Relaxed point defects in Fe5Al3 (Cmmm)

Each is one defect in a periodic cell, named by the atoms that it adds and removes. Nearby atoms may have rearranged, and its site needn't be the most stable one. Unless it was free, the lattice is the bulk crystal's, which may come from another functional.

One interstitial H atom (Al6Fe10H, net moment 24.8 μB), relaxed in r2SCAN with the lattice free:
17
Lattice="0 -7.588 0 -3.5519 -11.3819 -3.7691 0 0 -7.5381" pbc="T T T"
Al -3.508 -17.127 -9.422
Al -3.508 -13.161 -9.422
Al -3.366 -15.144 -7.54
Fe -3.501 -11.35 -7.54
Fe -1.734 -9.498 -7.54
Fe -0.092 -7.556 -7.54
Fe -1.734 -5.614 -7.54
Al -3.508 -17.127 -5.658
Al -3.508 -13.161 -5.658
Fe -1.689 -11.35 -5.642
Fe -1.753 -7.556 -5.605
Al -3.503 -15.144 -3.771
H -1.882 -11.35 -3.771
Fe -1.73 -9.467 -3.771
Fe -1.73 -5.645 -3.771
Fe -1.689 -11.35 -1.9
Fe -1.753 -7.556 -1.937
